Relaxed point defects in Hf7ZrO16 (I-4m2)

Each is one defect in a periodic cell, named by the atoms that it adds and removes. Nearby atoms may have rearranged, and its site needn't be the most stable one. Unless it was free, the lattice is the bulk crystal's, which may come from another functional.

One interstitial K atom (Hf28KO64Zr4, charge +1), loosely relaxed in r2SCAN:
97
Lattice="-7.1596 -7.1596 0 7.1596 -7.1596 0 0 0 10.4115" pbc="T T T"
Zr -3.603 -3.637 0.064
Zr 3.55 -3.585 0.06
Hf -0.042 -14.135 0.205
Hf 0.016 -7.384 0.206
O -3.996 -8.83 0.783
O -3.172 -5.54 0.8
O -0.05 -5.415 0.824
O 0.046 -1.781 0.801
O 3.468 -5.441 1.048
O 3.655 -8.918 1.061
O -0.082 -12.322 1.277
O 0.095 -9.207 1.269
O 1.638 -3.721 1.353
O -1.656 -3.469 1.36
O 1.748 -7.279 1.565
O 5.385 -7.073 1.56
O 2.088 -10.79 1.74
O -2.041 -10.745 1.687
O -1.34 -7.326 1.824
O -5.782 -7.03 1.777
Hf -1.638 -5.201 2.342
Hf 1.623 -1.984 2.333
Hf 5.383 -8.904 2.508
Hf 1.745 -5.446 2.496
K -3.571 -7.19 2.59
Hf 1.845 -8.998 2.69
Hf 5.308 -5.364 2.703
Hf -1.61 -9.141 2.846
Hf 1.608 -12.4 2.854
O -3.72 -9.421 3.362
O -3.425 -4.978 3.413
O -0.037 -5.629 3.506
O 0.015 -1.498 3.451
O 3.669 -8.989 3.647
O 3.462 -5.363 3.624
O -0.124 -12.417 3.835
O 0.117 -9.126 3.838
O 1.547 -3.667 3.915
O -1.568 -3.489 3.924
O 1.821 -7.273 4.144
O 5.306 -7.081 4.149
O 1.813 -10.817 4.392
O -1.824 -10.73 4.363
O -1.947 -7.608 4.405
O -5.227 -6.784 4.381
Hf -3.383 -3.573 4.998
Hf 3.364 -3.631 4.978
Zr -0.043 -7.195 5.134
Zr 0.027 -0.026 5.135
Hf 3.566 -7.19 5.219
Hf -0.012 -3.64 5.204
Hf -0.009 -10.761 5.464
Hf -3.596 -7.171 5.633
O -0.39 -5.425 6.037
O 0.358 -1.819 5.99
O -3.77 -9.133 6.106
O -3.457 -5.218 6.149
O 3.391 -8.979 6.249
O 3.748 -5.392 6.223
O 0.007 -12.659 6.399
O -0.048 -8.856 6.404
O 1.725 -3.837 6.564
O -1.749 -3.394 6.573
O 5.386 -7.345 6.71
O 1.754 -7.027 6.712
O -5.243 -7.174 6.944
O -1.561 -10.773 7.017
O 1.504 -10.738 7.045
O -1.987 -7.184 6.972
Hf -1.815 -5.222 7.648
Hf 1.771 -1.987 7.616
Hf 1.758 -8.84 7.7
Hf 5.361 -5.517 7.671
Hf 5.215 -8.991 7.916
Hf 1.9 -5.382 7.919
Hf 1.59 -12.555 7.975
Hf -1.638 -8.962 7.971
O -3.61 -8.775 8.612
O -3.605 -5.552 8.649
O 0.004 -5.143 8.586
O -0.04 -2.085 8.557
O 3.399 -9.016 8.907
O 3.724 -5.371 8.894
O -0.258 -12.499 9.036
O 0.195 -9.023 9.038
O -1.92 -3.637 9.21
O 1.891 -3.57 9.195
O 5.356 -7.382 9.376
O 1.775 -7.011 9.372
O -1.645 -7.33 9.485
O -5.568 -7.033 9.453
O 1.766 -11.144 9.613
O -1.842 -10.379 9.572
Hf -3.612 -7.183 9.966
Hf -0.016 -3.596 10.137
Hf -0.053 -10.764 10.401
Hf 3.57 -7.186 10.39

One interstitial K atom (Hf28KO64Zr4, charge -1), loosely relaxed in r2SCAN:
97
Lattice="-7.1596 -7.1596 0 7.1596 -7.1596 0 0 0 10.4115" pbc="T T T"
Hf 3.598 -7.443 0.007
Hf -3.529 -7.341 0.123
K -5.485 -5.521 0.052
Hf -0.145 -3.446 0.165
O -0.575 -12.705 0.761
O 3.421 -5.544 0.907
O -0.107 -5.391 0.944
O 3.107 -9.084 1.026
O -0.164 -9.007 1.001
O -3.298 -5.37 1.006
O -3.598 -9.09 1.11
O 0.109 -1.74 1.331
O -1.884 -10.823 1.53
O -1.848 -7.266 1.62
O 5.142 -7.342 1.568
O 1.518 -7.239 1.579
O 1.76 -3.632 1.556
O 1.381 -10.927 1.727
O -1.744 -3.5 1.698
O -5.036 -7.087 1.915
Hf -1.827 -9.088 2.536
Hf 1.747 -5.478 2.499
Hf 5.374 -5.48 2.491
Hf -1.746 -5.436 2.508
Hf 1.735 -9.074 2.579
Hf -5.255 -9.008 2.602
Hf -1.614 -1.78 2.831
Hf -5.206 -5.329 2.959
O -0.023 -12.569 3.526
O 3.525 -5.467 3.5
O -0.111 -8.968 3.643
O 3.557 -8.924 3.56
O 0.032 -5.147 3.565
O -3.368 -4.913 3.628
O -3.507 -8.822 3.733
O 0.24 -1.539 3.767
O -1.864 -10.796 4.09
O 1.71 -7.154 4.107
O 5.394 -7.15 4.141
O 1.791 -10.653 4.249
O -1.768 -6.927 4.214
O 1.893 -3.465 4.171
O -1.61 -3.186 4.36
O -5.174 -6.787 4.457
Hf 3.516 -7.081 5.029
Hf -0.094 -10.64 5.092
Hf -3.557 -10.716 5.247
Zr 0.003 -7.175 5.242
Zr -7.088 -7.089 5.241
Hf 0.154 -3.552 5.241
Hf -3.461 -3.461 5.234
Hf -3.436 -7.223 5.338
O 0.372 -12.327 6.045
O 3.912 -8.728 6.098
O 3.703 -5.372 6.135
O 0.144 -8.974 6.241
O -3.499 -5.358 6.195
O 0.001 -5.338 6.198
O -3.545 -8.991 6.318
O 0.045 -1.788 6.327
O -1.705 -10.711 6.694
O 1.879 -7.148 6.726
O 5.723 -6.952 6.739
O 2.218 -10.532 6.791
O -1.783 -7.238 6.807
O 1.801 -3.602 6.781
O -1.844 -3.558 6.871
O -5.356 -7.166 7
Hf 1.829 -12.337 7.559
Hf 5.353 -8.777 7.609
Hf -1.848 -12.445 7.824
Hf -1.87 -5.374 7.807
Hf 1.682 -5.394 7.784
Hf -1.908 -8.988 7.887
Hf 1.735 -8.915 7.907
Hf 1.649 -1.787 7.963
O 0.053 -12.391 8.609
O 3.659 -9.012 8.746
O -0.043 -5.874 8.663
O 3.476 -5.197 8.703
O -0.074 -9.004 8.83
O -3.687 -5.578 8.771
O -3.669 -9.106 8.872
O -0.211 -1.894 8.895
O 5.195 -7.023 9.156
O -1.872 -10.76 9.325
O 1.77 -10.559 9.375
O 1.833 -7.3 9.38
O -1.643 -4.072 9.395
O 1.538 -3.71 9.377
O -1.872 -7.405 9.45
O -5.511 -7.754 9.737
Zr 3.4 -3.744 10.344
Zr -3.329 -3.474 10.344
Hf -0.154 -10.703 10.371
Hf 6.733 -7.49 10.39
Hf 0 -7.19 10.359

One interstitial K atom (Hf28KO64Zr4, charge -3), loosely relaxed in r2SCAN:
97
Lattice="-7.1596 -7.1596 0 7.1596 -7.1596 0 0 0 10.4115" pbc="T T T"
Hf 3.396 -7.105 0.129
Hf -0.106 -3.321 0.133
Hf -0.197 -10.653 0.224
Hf -3.532 -7.493 0.213
O 3.194 -9.033 0.824
O -0.193 -5.338 0.794
O -0.34 -12.751 0.941
O -3.117 -5.372 0.882
O -3.434 -9.219 1.173
O 0.095 -8.874 1.158
O 3.641 -5.301 1.183
O 0.165 -1.556 1.261
O 5.129 -7.319 1.404
O -1.735 -7.317 1.516
O 1.716 -3.569 1.5
O 1.486 -10.941 1.634
O -1.743 -3.466 1.618
O 1.797 -6.992 1.661
O -4.853 -7.071 1.847
O -1.457 -10.745 1.947
Hf 1.882 -9.033 2.397
Hf -1.664 -5.422 2.382
Hf 5.447 -5.54 2.471
Hf -5.258 -8.924 2.675
Hf -1.629 -1.748 2.72
Hf -1.585 -8.965 2.828
Hf 1.956 -5.264 2.763
Hf -5.258 -5.359 3.044
O 3.598 -8.451 3.359
O 0.046 -4.943 3.4
O -0.018 -12.336 3.719
O -3.427 -8.792 3.687
O -3.348 -5.354 3.716
O 3.83 -5.183 3.736
O 0.149 -1.878 3.671
O 0.282 -8.869 3.807
O 2.124 -10.532 3.948
O 5.595 -7.093 4.006
O -1.537 -7.084 4.069
O -5.289 -7.208 4.247
O 1.979 -3.476 4.17
O -1.81 -3.279 4.174
O 1.853 -6.714 4.312
O -1.649 -10.311 4.587
Hf 0.328 -10.694 5.114
Hf -3.337 -7.152 5.078
Hf 3.757 -7.083 5.053
Hf 0.062 -3.45 5.117
Hf -3.456 -3.67 5.265
Zr 0.139 -13.974 5.392
Hf -3.481 -10.685 5.377
Zr 0.176 -7.255 5.365
O 3.912 -8.88 5.913
O 0.135 -5.312 6.057
O -0.018 -1.701 6.233
O -3.678 -8.751 6.311
O -3.509 -5.46 6.263
O 3.458 -5.387 6.275
O -0.302 -12.121 6.467
O 1.976 -10.49 6.544
O -0.077 -9.076 6.493
O -1.716 -7.15 6.609
O 5.379 -7.009 6.631
O -1.749 -3.624 6.697
O 1.785 -3.477 6.73
O 1.788 -7.3 6.835
O -5.57 -7.057 6.985
O -2.313 -10.689 7.159
Hf 1.691 -12.287 7.506
Hf 5.266 -8.862 7.554
Hf 1.704 -5.322 7.613
Hf -1.931 -8.828 7.753
Hf -1.883 -5.389 7.797
Hf 5.29 -5.369 7.949
Hf 1.681 -1.722 7.88
Hf 1.526 -9.003 8.027
O 3.533 -9.346 8.522
O 0.043 -5.986 8.539
O -3.718 -5.028 8.633
O -0.049 -13.058 8.726
O -0.181 -1.768 8.77
O 1.197 -10.765 9.046
O -3.569 -9.133 8.957
O 3.25 -5.448 8.969
O -0.401 -8.937 9.076
O 4.966 -7.184 9.149
O -1.44 -4.03 9.214
O 1.52 -3.615 9.247
O -2.069 -7.067 9.259
O 1.715 -7.608 9.54
O -1.878 -11.184 9.674
O -5.394 -7.766 9.714
Hf 6.716 -7.392 10.213
Zr -3.112 -3.46 10.231
Hf -0.153 -7.125 10.3
Zr 3.296 -3.681 10.292
K -5.321 -5.474 10.384

One interstitial K atom (Hf28KO64Zr4, charge -2, atomic moments summing to 0.7 μB), loosely relaxed in r2SCAN:
97
Lattice="-7.1596 -7.1596 0 7.1596 -7.1596 0 0 0 10.4115" pbc="T T T"
Hf 3.571 -7.491 0.027
K -5.467 -5.53 0.115
Hf -3.532 -7.354 0.167
Hf -0.147 -3.424 0.182
O -0.542 -12.738 0.833
O 3.286 -5.56 0.758
O -0.102 -5.418 0.901
O 3.095 -9.148 1.035
O -0.22 -9.041 0.967
O -3.249 -5.376 0.981
O -3.59 -9.123 1.13
O 0.099 -1.706 1.373
O -1.911 -10.887 1.493
O 1.516 -7.305 1.513
O 1.734 -3.625 1.49
O -1.871 -7.292 1.636
O 5.102 -7.349 1.585
O -1.737 -3.479 1.697
O 1.356 -10.952 1.788
O -4.974 -7.084 1.991
Hf 1.748 -5.52 2.413
Hf -1.818 -9.145 2.495
Hf -1.718 -5.427 2.483
Hf 1.757 -9.096 2.608
Hf -5.231 -9.04 2.594
Hf 5.418 -5.499 2.552
Hf -1.581 -1.771 2.879
Hf -5.208 -5.332 3.047
O 3.531 -5.654 3.332
O 0.08 -4.98 3.455
O -0.009 -12.582 3.625
O -0.107 -9.005 3.608
O 3.566 -8.945 3.57
O -3.354 -4.89 3.624
O -3.465 -8.785 3.755
O 0.306 -1.565 3.813
O -1.914 -10.878 4.017
O 1.671 -7.171 4.048
O -1.676 -6.756 4.148
O 2.016 -3.477 4.107
O 5.433 -7.191 4.173
O 1.785 -10.674 4.311
O -1.585 -3.163 4.399
O -5.137 -6.756 4.573
Hf 3.489 -7.066 4.98
Hf -0.158 -10.617 5.074
Hf 0.245 -3.576 5.151
Hf -3.516 -10.559 5.317
Zr -0.02 -7.295 5.278
Hf -3.275 -7.202 5.264
Zr -7.043 -7.1 5.335
Hf -3.439 -3.469 5.264
O 3.837 -5.33 5.978
O 0.247 -12.263 6.149
O 3.895 -8.707 6.097
O -3.491 -5.41 6.218
O 0.023 -5.315 6.158
O 0.35 -9.062 6.273
O 0.035 -1.854 6.341
O -3.687 -8.841 6.422
O -1.755 -10.601 6.691
O 1.928 -7.107 6.684
O 1.858 -3.596 6.71
O -1.726 -7.232 6.814
O 5.737 -6.984 6.786
O 2.326 -10.566 6.855
O -1.933 -3.565 6.901
O -5.625 -7.112 7.129
Hf 1.779 -12.302 7.622
Hf 5.335 -8.802 7.604
Hf 1.628 -5.382 7.737
Hf -1.836 -12.428 7.754
Hf -1.905 -5.373 7.808
Hf -1.947 -8.943 7.941
Hf 1.756 -8.912 7.879
Hf 1.622 -1.77 7.966
O 3.471 -5.083 8.55
O -0.068 -5.907 8.63
O 0.007 -12.349 8.699
O -0.068 -8.969 8.813
O 3.665 -9.022 8.774
O -3.71 -5.586 8.785
O -3.702 -9.083 8.918
O -0.243 -1.869 8.914
O 5.139 -6.963 9.186
O -1.888 -10.72 9.312
O 1.85 -7.277 9.322
O 1.488 -3.704 9.312
O 1.751 -10.585 9.371
O -1.62 -4.077 9.391
O -1.894 -7.398 9.46
O -5.531 -7.772 9.807
Hf 0.014 -7.224 10.313
Zr 3.365 -3.757 10.283
Zr -3.313 -3.501 10.335
Hf -0.188 -10.762 10.368
Hf 6.686 -7.483 10.392

One interstitial K atom (Hf28KO64Zr4, atomic moments summing to 0.8 μB), loosely relaxed in r2SCAN:
97
Lattice="-7.1596 -7.1596 0 7.1596 -7.1596 0 0 0 10.4115" pbc="T T T"
Hf 3.668 -7.332 0.05
Hf 0.156 -3.584 0.061
Hf -3.369 -7.289 0.213
Hf -0.056 -10.435 0.274
O 0.52 -1.689 0.732
O 3.829 -5.45 0.821
O -2.99 -5.193 0.763
O -0.221 -12.555 0.957
O -0.003 -5.366 1.12
O -3.532 -9.038 1.174
O -0.11 -8.667 1.19
O 3.492 -8.982 1.291
O 5.466 -7.347 1.434
O -1.493 -3.306 1.449
O 1.863 -7.061 1.491
O 1.808 -3.633 1.577
O -1.703 -10.67 1.654
O -5.014 -6.948 1.667
O 1.41 -10.716 1.901
O -2.036 -7.132 1.906
Hf 5.349 -5.474 2.386
Hf -1.793 -5.179 2.427
Hf -5.378 -8.832 2.452
Hf 1.753 -8.817 2.586
Hf 5.212 -8.922 2.743
Hf 1.686 -5.315 2.687
Hf -1.833 -8.929 2.823
Hf 1.672 -12.48 2.953
O -0.018 -1.452 3.328
O -3.53 -5.092 3.435
O 3.58 -5.048 3.375
O -0.216 -12.568 3.681
O 0.084 -8.97 3.744
O -0.102 -5.475 3.732
O 3.418 -9.099 3.797
O -3.736 -8.97 3.756
O 5.113 -7.174 4.046
O -1.706 -3.5 4.026
O 1.856 -7.097 4.082
O -5.373 -7.032 4.197
O 1.613 -3.618 4.177
O -1.817 -10.528 4.288
O 1.717 -11.012 4.491
O -1.844 -7.425 4.455
Hf 3.503 -3.655 5.043
Zr 7.058 -7.236 5.073
Hf -3.491 -3.721 5.11
Zr 0.061 -7.263 5.173
Hf -0.086 -10.767 5.349
Hf 3.508 -7.356 5.347
Hf -0.057 -3.82 5.307
Hf -3.648 -7.439 5.351
O -0.465 -1.899 5.892
O -3.887 -5.507 5.988
O 3.258 -5.404 5.996
O -0.003 -12.663 6.224
O 3.519 -9.162 6.316
O -0.148 -8.943 6.327
O -3.632 -9.214 6.415
O -0.093 -5.583 6.372
O -1.882 -3.829 6.616
O -5.47 -7.453 6.664
O 1.813 -7.292 6.748
O 5.173 -7.164 6.717
O -1.731 -10.876 6.785
O 1.413 -3.561 6.859
O 1.453 -10.785 7.105
O -2.192 -7.216 7.051
Hf -5.309 -5.586 7.521
Hf -1.731 -1.959 7.575
Hf 1.874 -5.412 7.702
Hf -1.63 -12.608 7.838
Hf -1.73 -9.099 7.783
Hf -5.185 -8.993 8.001
Hf 1.825 -9.027 7.965
Hf -1.703 -5.454 7.964
O -3.607 -4.94 8.541
O 3.622 -4.995 8.56
O -0.013 -1.467 8.556
O 0.175 -12.755 8.742
O 3.751 -8.861 8.798
O -0.058 -8.692 8.911
O 0.188 -5.376 8.927
O -3.34 -8.958 9.033
O -1.449 -3.535 9.12
O -5.104 -7.258 9.3
O 1.99 -7.07 9.301
O 5.274 -6.888 9.328
O -1.571 -10.775 9.382
O 1.86 -3.399 9.411
O -1.707 -6.856 9.597
O 1.801 -10.017 9.796
Hf 7.044 -7.188 10.197
Hf 0.217 -7.038 10.314
Zr -3.176 -3.303 10.266
K 1.948 -12.298 10.409
Zr -3.452 -10.786 10.365

One interstitial F atom (FHf28O64Zr4, charge +1), loosely relaxed in r2SCAN:
97
Lattice="-7.1596 -7.1596 0 7.1596 -7.1596 0 0 0 10.4115" pbc="T T T"
Zr -3.517 -3.743 0.138
Hf -0.006 -0.114 0.113
Hf 0.072 -7.385 0.166
Zr 3.652 -3.76 0.186
O -0.582 -12.486 0.642
O -4.072 -8.875 0.733
O 3.05 -8.919 0.694
O -0.492 -5.405 0.695
O 0.001 -9.251 1.212
O -3.571 -5.617 1.15
O 3.525 -5.618 1.204
O -0.008 -2 1.183
O 1.784 -11.007 1.392
O -1.792 -7.487 1.377
O 5.323 -7.414 1.374
O 1.747 -3.766 1.531
O -2.25 -10.748 1.886
O 1.261 -7.179 1.895
O -6.099 -7.045 1.867
O -2.221 -3.577 1.881
Hf 1.785 -1.8 2.325
Hf 1.887 -9.138 2.435
Hf -1.739 -5.607 2.401
Hf 5.47 -5.566 2.424
Hf -1.585 -1.857 2.749
Hf -1.498 -9.109 2.785
Hf -5.165 -5.432 2.753
Hf 1.913 -5.448 2.792
F -3.998 -7.328 2.927
O 0.022 -12.032 3.262
O 3.609 -8.494 3.291
O -0.107 -4.98 3.336
O -3.631 -9.483 3.568
O 0.287 -8.977 3.798
O 3.859 -5.41 3.767
O 0.353 -1.816 3.817
O -3.211 -5.222 3.869
O 2.082 -10.726 3.972
O -1.648 -7.284 3.96
O 5.664 -7.169 3.971
O 1.891 -3.983 4.268
O -1.647 -10.398 4.498
O 1.814 -6.786 4.468
O -1.774 -2.975 4.517
O -5.419 -6.413 4.599
O -3.93 -8.953 4.932
Hf 0.244 -10.873 5.037
Hf 3.789 -7.248 5.008
Hf -3.397 -6.932 5.04
Hf 0.126 -3.657 5.105
Zr 0.079 -7.365 5.34
Hf 3.697 -3.879 5.252
Hf -3.489 -3.654 5.369
Zr 0.092 -0.186 5.373
O 3.084 -8.904 5.929
O -0.482 -5.379 5.943
O -0.475 -12.543 5.953
O -0.008 -9.21 6.405
O 3.55 -5.669 6.38
O -3.547 -5.499 6.429
O 0.021 -2.047 6.476
O 1.801 -10.97 6.61
O -1.9 -7.413 6.586
O 5.377 -7.409 6.6
O 1.986 -3.651 6.728
O -2.301 -10.714 7.043
O -5.591 -7.24 7.009
O 1.262 -7.13 7.119
O -2.235 -3.547 7.094
Hf 1.835 -9.115 7.649
Hf 5.4 -5.531 7.632
Hf -1.706 -5.545 7.662
Hf 1.76 -1.973 7.847
Hf -1.604 -9.038 7.935
Hf -5.188 -5.433 7.952
Hf 1.947 -5.401 7.964
Hf -1.653 -1.841 7.972
O -0.004 -12.103 8.5
O -3.579 -8.52 8.462
O 3.546 -8.475 8.523
O -0.011 -4.812 8.498
O 0.251 -8.954 9.017
O -3.339 -5.386 8.975
O 3.786 -5.328 8.984
O 0.18 -1.739 9.049
O 2.017 -10.756 9.185
O -1.523 -7.146 9.176
O 5.551 -7.119 9.186
O 1.961 -3.557 9.337
O -1.792 -10.248 9.67
O -5.383 -6.725 9.658
O 1.752 -6.648 9.689
O -1.795 -3.085 9.699
Hf 0.175 -10.813 10.228
Hf -3.367 -7.213 10.203
Hf 3.712 -7.201 10.246
Hf 0.123 -3.671 10.316

One interstitial F atom (FHf28O64Zr4, charge +3), loosely relaxed in r2SCAN:
97
Lattice="-7.1596 -7.1596 0 7.1596 -7.1596 0 0 0 10.4115" pbc="T T T"
O -0.489 -8.862 0.773
O -3.931 -5.334 0.843
F 0.677 -12.917 0.982
O 0.289 -1.789 1.001
O 3.623 -8.849 1.075
O -3.769 -8.718 1.096
O 3.601 -5.534 1.11
O 0.051 -5.275 1.063
O -1.031 -11.365 1.43
O 1.616 -10.497 1.376
O -1.894 -6.852 1.393
O 1.619 -7.251 1.499
O -1.729 -3.504 1.522
O 5.669 -7.134 1.565
O 1.975 -3.691 1.587
O -2.245 -10.612 1.757
Hf -1.842 -8.598 2.443
Hf 1.825 -5.49 2.519
Hf 1.85 -12.182 2.568
Hf -1.712 -1.74 2.601
Hf 1.884 -8.908 2.693
Hf -1.623 -5.215 2.666
Hf 1.878 -2.011 2.664
O -5.056 -7.087 2.826
Hf 5.291 -5.47 2.804
O -0.078 -8.784 3.398
O -3.496 -4.924 3.39
O 3.691 -9.036 3.641
O 0.079 -1.59 3.585
O 0.095 -12.62 3.659
O 0.133 -5.415 3.676
O 3.463 -5.398 3.734
O -3.447 -9.042 3.762
O -1.838 -7.048 4
O 1.748 -10.658 4.052
O 1.88 -7.297 4.127
O 5.308 -7.134 4.161
O -1.583 -3.538 4.16
O 1.788 -3.467 4.193
O -1.748 -11.056 4.307
O -5.177 -7.066 4.287
Zr 0.03 -7.308 5.087
Hf -3.477 -3.674 5.104
Hf 0.033 -11.005 5.24
Hf 3.589 -3.688 5.177
Zr -0.051 -0.095 5.18
Hf -3.392 -7.43 5.343
Hf 3.56 -7.201 5.31
Hf 0.074 -3.681 5.331
O -3.146 -5.506 5.944
O 0.331 -9.127 5.987
O 3.613 -9.049 6.225
O 0.131 -1.825 6.236
O 0.022 -5.507 6.253
O 3.653 -5.402 6.312
O 0.101 -12.71 6.359
O -3.483 -9.188 6.382
O 2 -11.027 6.626
O -1.654 -7.435 6.639
O 5.363 -7.235 6.749
O -5.096 -7.236 6.765
O 1.883 -7.228 6.771
O 1.757 -3.678 6.8
O -1.696 -3.62 6.78
O -1.53 -10.837 6.859
Hf 1.815 -9.191 7.549
Hf -1.767 -5.548 7.597
Hf 5.246 -9.027 7.811
Hf 1.714 -5.471 7.831
Hf 5.299 -5.449 7.832
Hf 1.757 -1.872 7.81
Hf -1.856 -9.11 7.901
Hf -5.457 -5.513 7.897
O -3.52 -5.533 8.636
O 0.089 -9.109 8.666
O 3.438 -8.915 8.819
O -0.104 -5.278 8.847
O -0.073 -1.712 8.805
O -3.625 -8.949 8.908
O 3.523 -5.303 8.881
O -0.097 -12.559 8.967
O 1.831 -10.868 9.181
O -1.736 -7.24 9.193
O 5.234 -7.191 9.327
O -1.85 -10.675 9.423
O -5.411 -7.164 9.41
O 1.683 -6.992 9.377
O 1.7 -3.505 9.371
O -1.867 -3.413 9.382
Hf 0.053 -10.567 10.182
Hf -3.508 -7.074 10.221
Hf 7.019 -7.292 10.274
Hf 3.443 -7.155 10.332
Zr 3.525 -10.642 10.387
Hf -0.066 -7.025 10.39
Zr 3.47 -3.569 10.407
Hf -0.092 -3.547 10.352

One interstitial F atom (FHf28O64Zr4, atomic moments summing to 0.9 μB), loosely relaxed in r2SCAN:
97
Lattice="-7.1596 -7.1596 0 7.1596 -7.1596 0 0 0 10.4115" pbc="T T T"
Zr -3.515 -10.573 0.171
Zr 3.736 -10.453 0.186
Hf 0.051 -7.037 0.204
Hf 0.13 -14.118 0.254
O -4.954 -5.938 0.654
O 3.035 -5.399 0.721
O -3.023 -5.267 0.743
O -0.511 -1.791 0.709
O -0.447 -9.064 0.766
O -0.067 -5.145 1.168
O -3.657 -8.694 1.257
O 3.568 -8.634 1.256
O -0.107 -12.196 1.35
O 1.893 -10.576 1.446
O 5.345 -6.86 1.416
O 1.726 -3.356 1.418
O -1.687 -7.094 1.5
O 1.288 -7.204 1.937
O -2.387 -10.766 1.974
O -2.174 -3.445 1.973
O -6.177 -7.305 2.184
Hf 1.742 -12.397 2.538
Hf -1.726 -8.84 2.517
Hf 5.492 -8.695 2.475
Hf 1.807 -5.235 2.451
Hf -1.741 -5.318 2.639
Hf -5.212 -8.992 2.744
Hf -1.66 -12.459 2.821
Hf 1.999 -8.919 2.782
O -3.68 -5.965 3.294
O 3.517 -5.877 3.335
O 0.001 -9.475 3.355
O -0.019 -2.298 3.389
O 3.847 -8.966 3.834
O 0.212 -5.377 3.786
O 0.23 -12.554 3.937
O -3.396 -8.92 3.863
O 2.034 -10.757 4.044
O -1.553 -7.187 4.042
O 2.024 -3.599 4.02
O 5.564 -7.134 4.053
O -1.818 -11.198 4.539
O 1.778 -7.695 4.517
O -1.863 -4.171 4.5
F -5.395 -7.692 4.608
Hf 0.122 -3.562 5.035
Hf 0.183 -10.663 5.1
Hf -3.297 -7.088 5.108
Hf 3.713 -7.117 5.075
Hf -3.54 -10.562 5.411
Hf 3.643 -10.566 5.385
Zr 0.071 -6.965 5.37
Zr -0.067 -14.096 5.496
O -4.116 -5.414 5.913
O 3.067 -5.396 5.933
O -0.543 -1.825 5.925
O -0.517 -8.973 5.958
O -3.597 -8.68 6.425
O 3.565 -8.708 6.435
O -0.022 -5.119 6.446
O -0.063 -12.235 6.512
O 1.776 -10.495 6.638
O -1.812 -6.901 6.637
O 1.772 -3.337 6.604
O 5.342 -6.914 6.672
O -5.873 -7.172 7.116
O 1.312 -7.18 7.131
O -2.313 -3.627 7.1
O -2.33 -10.754 7.162
Hf 1.866 -12.343 7.682
Hf -1.713 -8.778 7.698
Hf 5.439 -8.822 7.693
Hf 1.849 -5.189 7.672
Hf -5.187 -8.904 7.977
Hf 1.968 -8.882 8.006
Hf -1.598 -5.318 8.025
Hf -1.604 -12.458 8.056
O -3.615 -5.891 8.547
O 0.009 -2.313 8.471
O -0.008 -9.474 8.553
O 3.57 -5.847 8.551
O -3.31 -8.954 9.038
O 3.834 -8.893 9.021
O 0.257 -5.388 9.027
O 0.288 -12.546 9.074
O 2.099 -10.748 9.24
O -1.525 -7.172 9.237
O 2.046 -3.603 9.197
O 5.662 -7.151 9.26
O -1.729 -3.888 9.587
O -5.458 -7.872 9.725
O 1.774 -7.68 9.739
O -1.772 -11.253 9.764
Hf 0.192 -3.495 10.236
Hf 0.252 -10.722 10.298
Hf -3.475 -7.123 10.283
Hf 3.78 -7.071 10.271

One interstitial F atom (FHf28O64Zr4, charge +2, atomic moments summing to 0.9 μB), loosely relaxed in r2SCAN:
97
Lattice="-7.1596 -7.1596 0 7.1596 -7.1596 0 0 0 10.4115" pbc="T T T"
Zr 3.528 -10.438 0.047
Hf 0.088 -7.174 0.014
Zr 3.555 -3.623 0.027
Hf 0.006 -0.073 0.077
F -4.143 -5.301 0.594
O 0.282 -12.532 0.806
O -0.202 -1.898 0.931
O -0.203 -9.028 1.048
O 3.537 -8.687 1.037
O -3.367 -8.962 1.065
O 3.433 -5.499 1.105
O -0.088 -5.272 1.148
O -5.344 -7.272 1.437
O -1.813 -11.036 1.495
O 1.774 -10.602 1.49
O 5.44 -7.075 1.453
O -2.528 -6.506 1.486
O -2.031 -3.546 1.545
O 1.413 -7.186 1.696
O 1.932 -3.487 1.703
O -1.502 -7.21 2.054
Hf 1.679 -12.508 2.468
Hf -1.804 -9.321 2.511
Hf 1.739 -5.354 2.479
Hf 5.341 -8.882 2.555
Hf -5.245 -8.89 2.73
Hf 1.662 -8.932 2.69
Hf 5.132 -5.487 2.716
Hf -1.63 -5.098 2.846
O -3.617 -5.024 3.35
O -0.105 -12.698 3.409
O 0.007 -1.477 3.448
O 3.516 -9.134 3.531
O -0.194 -8.921 3.722
O -3.405 -8.787 3.7
O 3.354 -5.341 3.742
O 0.213 -5.194 3.814
O -1.871 -10.849 4.11
O 1.588 -10.759 4.085
O 5.172 -7.185 4.087
O -5.258 -7 4.056
O -1.672 -3.467 4.174
O 1.767 -7.377 4.28
O 1.786 -3.167 4.347
O -1.801 -6.659 4.368
Zr -0.007 -14.261 5.015
Hf 3.464 -10.705 5.001
Hf -0.094 -10.611 5.236
Hf -3.58 -7.148 5.248
Hf -3.621 -10.676 5.297
Zr -0.016 -7.136 5.289
Hf 3.502 -7.099 5.316
Hf 0.054 -3.63 5.367
O -0.142 -12.455 6.067
O -3.571 -5.284 6.111
O 3.605 -8.984 6.196
O -0.009 -1.717 6.164
O -3.732 -8.889 6.287
O 0.043 -8.913 6.342
O 3.587 -5.297 6.283
O 0.043 -5.4 6.391
O 1.774 -10.718 6.63
O -5.45 -7.059 6.613
O -1.842 -10.606 6.747
O 5.319 -7.12 6.683
O -1.676 -3.581 6.772
O -1.839 -7.2 6.864
O 1.903 -7.141 6.88
O 1.739 -3.588 6.887
Hf -1.753 -12.472 7.676
Hf 1.798 -12.482 7.683
Hf 1.843 -8.998 7.743
Hf 5.398 -8.906 7.655
Hf -5.469 -8.828 7.667
Hf -1.836 -5.344 7.772
Hf -1.771 -8.919 7.992
Hf 1.758 -5.364 7.959
O 0.014 -12.227 8.63
O -3.633 -5.78 8.633
O -0.053 -2.09 8.725
O 3.665 -8.848 8.837
O -3.749 -8.977 8.87
O 0.121 -8.865 8.88
O -0.108 -5.524 8.912
O 3.697 -5.345 8.859
O 1.897 -10.685 9.221
O -5.599 -7.25 9.189
O 5.559 -7.112 9.224
O -1.785 -10.574 9.387
O -1.971 -3.804 9.354
O 1.868 -7.031 9.495
O 1.721 -3.881 9.547
O -1.82 -7.401 9.6
Hf -3.768 -7.302 10.199
Hf 3.779 -7.062 10.236
Hf 0.072 -10.756 10.282
Hf -0.165 -3.635 10.302
